Relaxed point defects in Li2SnHgZn2S6 (P-4)

Each is one defect in a periodic cell, named by the atoms that it adds and removes. Nearby atoms may have rearranged, and its site needn't be the most stable one. Unless it was free, the lattice is the bulk crystal's, which may come from another functional.

Hg in place of one Li atom (Hg17Li31S96Sn16Zn32, charge +1), relaxed in r2SCAN:
192
Lattice="11.2199 11.2199 0 -11.2199 11.2199 0 0 0 16.5837" pbc="T T T"
Li -0.032 5.665 0.033
Li -2.807 8.415 0.001
Li 2.798 8.429 0.006
Li 8.414 8.415 0.002
Li -5.584 11.165 0.032
Li 0.004 11.217 0.001
Li 5.61 11.223 -0.001
Li 2.804 14.024 0.001
Li -0.003 16.825 -0.001
Li 5.604 16.832 0.001
Li 2.809 19.619 0.006
S -1.375 4.215 1.392
S -4.231 6.998 1.405
S 1.382 7.007 1.41
S 6.991 7 1.414
S -6.994 9.82 1.411
S -1.38 9.829 1.405
S 4.233 9.831 1.403
S -4.238 12.613 1.391
S 1.379 12.608 1.404
S 6.989 12.61 1.408
S -1.38 15.437 1.408
S 4.23 15.44 1.405
S 1.375 18.216 1.403
S -1.381 21.049 1.416
S 1.314 1.317 1.472
S -6.925 15.511 1.471
Sn -0.045 2.829 2.73
Li -2.809 5.61 2.724
Sn -5.611 8.402 2.675
Sn 0 8.425 2.675
Sn 5.615 8.425 2.672
Li -2.803 11.219 2.723
Li 2.805 11.222 2.722
Li 8.403 11.216 2.724
Sn -5.566 13.999 2.729
Sn 0.003 14.023 2.669
Sn 5.605 14.024 2.669
Li -2.795 16.832 2.723
Li 2.804 16.827 2.722
Sn -0.006 19.622 2.672
Li 2.772 5.649 2.765
Li -8.383 11.177 2.768
S 1.494 4.098 4.175
S -7.11 7.117 4.17
S -1.5 7.124 4.161
S 4.114 7.131 4.171
S -4.111 9.704 4.161
S 1.499 9.711 4.169
S 7.11 9.711 4.174
S -7.105 12.73 4.175
S -1.502 12.73 4.165
S 4.106 12.733 4.167
S 9.709 12.718 4.189
S -4.1 15.33 4.188
S 1.503 15.315 4.166
S 7.111 15.317 4.165
S -1.502 18.337 4.175
S 1.495 20.917 4.171
Hg -0.001 11.225 5.538
Hg 5.602 11.224 5.531
Hg 0.007 16.823 5.531
Hg 5.61 16.821 5.539
Zn 2.804 2.804 5.646
Hg -0.017 5.636 5.558
Hg 5.601 5.631 5.554
Zn -2.805 8.414 5.633
Zn 2.804 8.422 5.635
Zn 8.414 8.414 5.634
Hg -5.595 11.192 5.557
Zn -2.785 14.018 5.644
Zn 2.805 14.024 5.634
Zn 8.394 14.03 5.644
Zn 2.806 19.627 5.636
Hg 0.008 22.416 5.555
S -1.485 4.15 7.019
S 4.124 4.152 7.022
S -4.125 7.065 7.016
S 1.49 7.068 7.023
S -7.101 9.761 7.024
S -1.486 9.763 7.017
S 4.125 9.762 7.023
S 9.729 9.76 7.028
S -9.735 12.676 7.021
S -4.126 12.678 7.018
S 1.483 12.678 7.02
S 7.089 12.673 7.026
S -1.481 15.375 7.026
S 4.125 15.37 7.021
S -4.121 18.288 7.028
S 1.483 18.286 7.022
Zn -0.003 2.805 8.264
Zn -2.81 5.609 8.317
Zn 2.805 5.611 8.318
Zn -5.61 8.408 8.261
Zn -0.001 8.42 8.261
Zn 5.61 8.418 8.264
Zn -8.416 11.218 8.319
Zn -2.8 11.22 8.316
Zn 2.805 11.224 8.314
Zn 8.409 11.219 8.32
Zn -5.609 14.024 8.263
Zn 0.003 14.024 8.267
Zn 5.606 14.024 8.267
Zn -2.8 16.83 8.32
Zn 2.804 16.826 8.314
Zn -0.001 19.63 8.264
S -1.46 1.49 9.56
S 1.458 4.123 9.562
S -7.065 7.09 9.556
S -1.461 7.1 9.554
S 4.15 7.094 9.565
S -4.15 9.729 9.554
S 1.454 9.739 9.556
S 7.066 9.733 9.566
S -7.069 12.706 9.562
S -1.457 12.704 9.561
S 4.15 12.704 9.563
S -4.151 15.338 9.56
S 1.459 15.344 9.563
S 7.067 15.344 9.561
S -1.458 18.315 9.566
S 1.458 20.954 9.565
Zn 2.804 2.804 10.944
Zn 2.811 8.436 10.943
Zn 2.797 19.612 10.944
Hg -0.025 5.598 11.02
Zn -2.806 8.414 10.955
Zn 8.414 8.414 10.956
Hg -5.587 11.227 11.02
Hg 0.005 11.226 11.045
Hg 5.602 11.218 11.038
Hg 11.191 11.201 11.019
Zn -2.797 14.026 10.954
Zn 2.804 14.024 10.957
Zn 8.406 14.022 10.954
Hg -5.583 16.845 11.019
Hg 0.006 16.828 11.038
Hg 5.603 16.82 11.045
S -1.524 4.116 12.413
S 4.097 4.116 12.41
S -4.104 7.109 12.409
S 1.496 7.12 12.393
S -7.109 9.708 12.393
S -1.508 9.72 12.409
S 4.099 9.719 12.42
S 9.704 9.721 12.424
S -9.71 12.712 12.41
S -4.089 12.712 12.412
S 1.513 12.72 12.419
S 7.116 12.716 12.416
S -1.508 15.332 12.415
S 4.095 15.328 12.419
S -4.096 18.327 12.424
S 1.509 18.329 12.419
Li -0.047 2.77 13.819
Li -5.566 14.058 13.819
Sn -2.818 5.616 13.913
Sn 2.827 5.657 13.852
Li -5.608 8.403 13.863
Li -0.005 8.425 13.863
Li 5.609 8.417 13.864
Sn -8.44 11.172 13.852
Sn -2.795 11.213 13.913
Sn 2.804 11.222 13.916
Sn 8.401 11.219 13.91
Li 0.001 14.024 13.865
Li 5.607 14.025 13.865
Sn -2.794 16.829 13.91
Sn 2.803 16.826 13.916
Li -0.002 19.632 13.865
S 1.312 4.299 15.112
S -6.926 12.531 15.112
S -4.223 4.233 15.184
S -1.394 6.993 15.171
S 4.213 6.984 15.196
S -9.826 9.845 15.196
S -4.22 9.836 15.171
S 1.391 9.837 15.179
S 6.999 9.837 15.183
S -1.39 12.596 15.184
S 4.219 12.599 15.182
S 9.817 12.603 15.179
S -4.21 15.445 15.178
S 1.389 15.449 15.182
S -1.391 18.211 15.183
S 4.216 18.211 15.179
Hg 2.803 2.806 16.573
Li 11.168 11.195 16.554
Li -2.79 14.029 16.58
Li 8.397 14.02 16.581
Li -5.559 16.855 16.552

Li in place of one Hg atom (Hg15Li33S96Sn16Zn32, charge -1), relaxed in r2SCAN:
192
Lattice="11.2199 11.2199 0 -11.2199 11.2199 0 0 0 16.5837" pbc="T T T"
Li -2.795 2.802 0.021
Li 2.791 2.797 0.02
Li -5.61 5.609 0.004
Li -0.01 5.583 0.025
Li 5.609 5.609 0.003
Li -2.808 8.409 0.004
Li 2.81 8.415 0.004
Li -5.622 11.219 0.007
Li 0 11.22 -0.001
Li 5.621 11.22 0.007
Li 11.219 11.219 0.027
Li -2.81 14.024 0.004
Li 2.808 14.031 0.004
Li 0.009 16.856 0.025
Li -2.792 19.64 0.02
Li 2.793 19.636 0.021
S 1.378 1.392 1.423
S -1.37 4.19 1.443
S -4.237 7.003 1.414
S 1.375 7.004 1.402
S 6.986 6.998 1.404
S -7.001 9.841 1.423
S -1.378 9.828 1.405
S 4.236 9.828 1.407
S -4.236 12.609 1.406
S 1.379 12.61 1.405
S 7.001 12.597 1.423
S -6.987 15.439 1.404
S -1.375 15.434 1.402
S 4.238 15.436 1.415
S 1.369 18.247 1.443
S -1.38 21.045 1.424
Sn -0.037 2.74 2.733
Li -2.802 5.6 2.727
Li 2.798 5.603 2.725
Sn -5.621 8.417 2.675
Sn -0.004 8.411 2.675
Sn 5.621 8.42 2.68
Li -2.81 11.219 2.725
Li 2.81 11.221 2.725
Sn -5.621 14.017 2.68
Sn 0.005 14.027 2.674
Sn 5.622 14.021 2.676
Li -2.798 16.835 2.726
Li 2.802 16.84 2.728
Sn 0.036 19.697 2.733
Li -8.475 11.183 2.78
Li 8.473 11.253 2.78
S 1.507 4.09 4.16
S -7.117 7.135 4.178
S -1.493 7.121 4.178
S 4.113 7.121 4.169
S -4.115 9.709 4.173
S 1.499 9.706 4.169
S 7.118 9.704 4.176
S -7.118 12.733 4.176
S -1.498 12.733 4.169
S 4.115 12.73 4.174
S -4.113 15.317 4.168
S 1.494 15.318 4.178
S 7.117 15.304 4.177
S -1.506 18.348 4.162
S -1.402 1.431 4.272
S 1.401 21.007 4.272
Hg -5.609 5.609 5.514
Hg 0.007 5.57 5.527
Hg -5.636 11.212 5.538
Hg 0 11.219 5.532
Hg 5.637 11.226 5.538
Hg -0.005 16.867 5.528
Li 0 0 5.591
Zn -2.753 2.755 5.595
Hg 5.61 5.609 5.55
Zn -2.808 8.415 5.633
Zn 2.809 8.411 5.635
Zn -8.466 8.464 5.596
Zn -2.809 14.028 5.635
Zn 2.809 14.024 5.633
Zn 2.749 2.771 5.663
Zn -2.748 19.667 5.665
S -9.797 12.606 6.95
S -1.486 4.148 7.023
S 4.118 4.144 7.018
S -4.126 7.066 7.021
S 1.48 7.067 7.016
S -7.101 9.759 7.026
S -1.484 9.764 7.023
S 4.125 9.766 7.02
S 9.797 9.833 6.95
S -4.125 12.672 7.019
S 1.484 12.675 7.023
S 7.101 12.681 7.025
S -1.48 15.372 7.017
S 4.126 15.373 7.021
S -4.119 18.294 7.018
S 1.486 18.291 7.023
Zn 0.032 2.755 8.209
Zn -0.032 19.684 8.209
Zn -2.798 5.603 8.303
Zn 2.804 5.605 8.308
Zn -5.616 8.419 8.25
Zn 0.001 8.411 8.263
Zn 5.614 8.413 8.259
Zn -2.808 11.22 8.316
Zn 2.809 11.219 8.316
Zn 8.46 11.187 8.271
Zn -8.46 11.253 8.271
Zn -5.614 14.026 8.258
Zn -0.001 14.028 8.263
Zn 5.616 14.02 8.251
Zn -2.804 16.834 8.308
Zn 2.799 16.836 8.303
S 1.46 4.113 9.546
S 7.075 9.73 9.55
S -1.46 18.326 9.546
S -1.461 1.491 9.555
S -7.067 7.095 9.559
S -1.458 7.095 9.563
S 4.151 7.094 9.56
S -4.153 9.732 9.563
S 1.457 9.734 9.564
S -7.075 12.709 9.55
S -1.456 12.704 9.565
S 4.153 12.707 9.564
S -4.151 15.344 9.56
S 1.458 15.344 9.563
S 7.068 15.344 9.559
S 1.462 20.948 9.555
Zn 2.802 2.802 10.948
Zn -8.419 8.422 10.947
Zn 8.418 8.417 10.948
Zn 8.419 14.017 10.947
Hg 0 0 11.002
Hg -5.61 5.609 11.024
Hg 0.011 5.591 11.019
Hg 5.61 5.609 11.04
Zn -2.806 8.412 10.955
Zn 2.806 8.411 10.956
Hg -5.629 11.226 11.023
Hg 0 11.219 11.045
Hg 5.629 11.212 11.024
Zn -2.806 14.028 10.956
Zn 2.806 14.027 10.954
Hg -0.011 16.847 11.019
S -1.514 4.114 12.411
S 4.096 4.113 12.411
S -4.097 7.102 12.415
S 1.508 7.102 12.41
S -7.123 9.724 12.415
S -1.514 9.723 12.417
S 4.102 9.726 12.409
S 9.713 9.727 12.408
S -9.713 12.712 12.408
S -4.102 12.713 12.409
S 1.514 12.716 12.417
S 7.123 12.716 12.415
S -1.508 15.337 12.409
S 4.097 15.337 12.415
S -4.096 18.326 12.411
S 1.513 18.325 12.411
Li -0.001 2.802 13.859
Sn -2.803 5.605 13.915
Sn 2.801 5.606 13.911
Li -5.613 8.414 13.859
Li -0.001 8.408 13.864
Li 5.613 8.415 13.861
Sn -8.423 11.221 13.911
Sn -2.811 11.221 13.911
Sn 2.811 11.219 13.911
Sn 8.422 11.217 13.911
Li -5.614 14.023 13.861
Li 0.001 14.031 13.863
Li 5.612 14.026 13.859
Sn -2.801 16.832 13.911
Sn 2.802 16.834 13.914
Li 0 19.637 13.859
S -4.216 4.226 15.184
S 1.389 4.228 15.181
S -1.388 6.978 15.188
S 4.218 6.987 15.176
S -9.833 9.843 15.182
S -4.222 9.84 15.182
S 1.394 9.841 15.177
S 7.007 9.838 15.179
S -7.008 12.6 15.18
S -1.394 12.598 15.177
S 4.221 12.598 15.182
S 9.832 12.596 15.182
S -4.218 15.452 15.175
S 1.388 15.461 15.188
S -1.39 18.21 15.181
S 4.215 18.213 15.185

Li in place of one Zn atom (Hg16Li33S96Sn16Zn31, charge -1), relaxed in r2SCAN:
192
Lattice="11.2199 11.2199 0 -11.2199 11.2199 0 0 0 16.5837" pbc="T T T"
Li -0.001 0.01 0
Li -2.8 2.805 0.001
Li 2.8 2.807 0.001
Li 0 5.601 0
Li 2.802 8.414 0.003
Li 8.418 8.418 0.002
Li -0.001 11.217 0.002
Li 0.001 16.834 0.002
S 1.375 1.396 1.416
S -1.375 4.214 1.417
S -4.233 6.998 1.404
S 1.38 6.998 1.406
S 6.99 7.001 1.404
S -6.987 9.832 1.405
S -1.376 9.826 1.403
S 4.231 9.83 1.405
S -4.218 12.61 1.39
S 1.374 12.61 1.406
S 6.984 12.608 1.403
S -6.983 15.442 1.403
S -1.374 15.44 1.407
S 4.219 15.44 1.391
S 1.376 18.225 1.403
S -1.379 21.052 1.406
Sn 0 2.805 2.697
Li -2.8 5.613 2.732
Li 2.801 5.605 2.732
Sn -5.61 8.415 2.668
Sn -0.007 8.404 2.677
Sn 5.61 8.415 2.672
Li -8.42 11.218 2.732
Li -2.802 11.218 2.719
Li 2.801 11.217 2.723
Li 8.418 11.226 2.732
Sn -5.596 14.026 2.659
Sn 0.001 14.025 2.677
Sn 5.597 14.024 2.659
Li -2.801 16.834 2.723
Li 2.802 16.833 2.719
Sn 0.007 19.646 2.677
S -1.501 1.506 4.182
S 1.501 4.104 4.182
S -7.109 7.122 4.163
S -1.484 7.119 4.181
S 4.115 7.125 4.17
S -4.11 9.708 4.162
S 1.5 9.705 4.166
S 7.106 9.706 4.17
S -7.084 12.735 4.151
S -1.497 12.731 4.172
S 4.1 12.732 4.163
S -4.099 15.318 4.162
S 1.498 15.32 4.172
S 7.085 15.316 4.151
S -1.499 18.345 4.166
S 1.485 20.931 4.181
Hg -5.604 5.614 5.533
Hg -5.615 11.216 5.533
Hg 0 11.208 5.535
Hg 5.611 11.229 5.541
Hg -5.611 16.82 5.54
Hg 0 16.841 5.535
Hg 0.041 0.067 5.612
Zn -2.815 2.824 5.635
Hg -0.044 5.542 5.613
Zn -8.416 8.419 5.628
Zn -2.803 8.411 5.628
Zn 2.796 8.407 5.637
Zn 8.424 8.422 5.636
Zn -8.405 14.006 5.634
Zn -2.805 14.027 5.634
Zn 2.806 14.023 5.634
S -1.569 4.169 7.019
S 4.14 4.155 7.02
S -4.143 7.087 7.016
S 1.488 7.06 7.017
S -7.074 9.742 7.016
S -1.484 9.761 7.022
S 4.122 9.76 7.016
S 9.731 9.77 7.018
S -9.649 12.659 7.017
S -4.12 12.675 7.018
S 1.483 12.674 7.021
S 7.08 12.675 7.021
S -1.482 15.376 7.021
S 4.121 15.375 7.019
S -4.122 18.289 7.016
S 1.484 18.289 7.022
Li 0.005 2.8 8.246
Zn -2.817 5.616 8.292
Zn 2.812 5.611 8.345
Zn -5.609 8.414 8.269
Zn 0 8.396 8.263
Zn 5.61 8.415 8.262
Zn -8.4 11.211 8.292
Zn -2.806 11.216 8.315
Zn 2.805 11.214 8.318
Zn 8.408 11.22 8.346
Zn -5.609 14.026 8.265
Zn 0 14.025 8.264
Zn 5.609 14.024 8.265
Zn -2.805 16.836 8.318
Zn 2.807 16.835 8.315
Zn 0 19.654 8.264
S 1.533 4.125 9.556
S -7.071 7.098 9.568
S -1.46 7.09 9.567
S 4.167 7.112 9.569
S -4.148 9.732 9.568
S 1.456 9.73 9.562
S 7.054 9.718 9.568
S -7.051 12.705 9.562
S -1.456 12.704 9.561
S 4.147 12.701 9.565
S 9.689 12.704 9.556
S -4.147 15.349 9.564
S 1.457 15.346 9.561
S 7.052 15.344 9.562
S -1.456 18.32 9.562
S 1.461 20.959 9.567
Hg -0.044 0.069 10.958
Zn 2.829 2.839 10.958
Hg 0.046 5.54 10.957
Hg -5.602 5.606 11.035
Hg 5.601 5.612 11.043
Zn -8.419 8.426 10.953
Zn -2.8 8.404 10.953
Zn 2.797 8.404 10.965
Zn 8.423 8.426 10.966
Hg -5.616 11.223 11.035
Hg 0.003 11.212 11.039
Hg 5.62 11.218 11.044
Zn -2.804 14.026 10.956
Zn 2.804 14.024 10.956
Zn 8.393 13.992 10.957
Hg -0.003 16.837 11.039
S -1.521 4.117 12.392
S -4.1 7.111 12.418
S 1.498 7.101 12.412
S -7.12 9.719 12.418
S -1.51 9.72 12.414
S 4.095 9.723 12.415
S 9.722 9.73 12.412
S -9.698 12.714 12.392
S -4.092 12.716 12.418
S 1.511 12.714 12.415
S 7.091 12.717 12.448
S -7.09 15.334 12.449
S -1.511 15.337 12.415
S 4.091 15.334 12.418
S -4.095 18.327 12.415
S 1.51 18.33 12.414
Li 0 2.806 13.836
Sn -2.796 5.602 13.901
Sn 2.8 5.619 13.906
Li -5.61 8.415 13.862
Li 0 8.406 13.859
Li 5.61 8.416 13.864
Sn -8.424 11.229 13.901
Sn -2.8 11.219 13.911
Sn 2.802 11.212 13.914
Sn 8.42 11.212 13.906
Li -5.594 14.02 13.881
Li 0 14.025 13.858
Li 5.595 14.031 13.88
Sn -2.802 16.838 13.914
Sn 2.8 16.831 13.912
Li 0 19.645 13.859
S -4.215 4.233 15.18
S 1.391 4.229 15.17
S -1.392 6.984 15.18
S 4.214 6.994 15.181
S -9.829 9.846 15.18
S -4.215 9.841 15.18
S 1.384 9.838 15.182
S 7.005 9.837 15.18
S -7.005 12.598 15.18
S -1.385 12.597 15.179
S 4.206 12.594 15.19
S 9.829 12.602 15.17
S -4.206 15.456 15.191
S 1.384 15.453 15.179
S -1.384 18.212 15.182
S 4.215 18.21 15.18
Li -5.609 5.609 16.578
Li 5.607 5.616 16.581
Li -8.417 8.421 16.581
Li -2.803 8.41 16.581
Li -5.611 11.221 16.578
Li 5.613 11.215 16.58
Li -2.793 14.026 16.581
Li 2.794 14.025 16.581
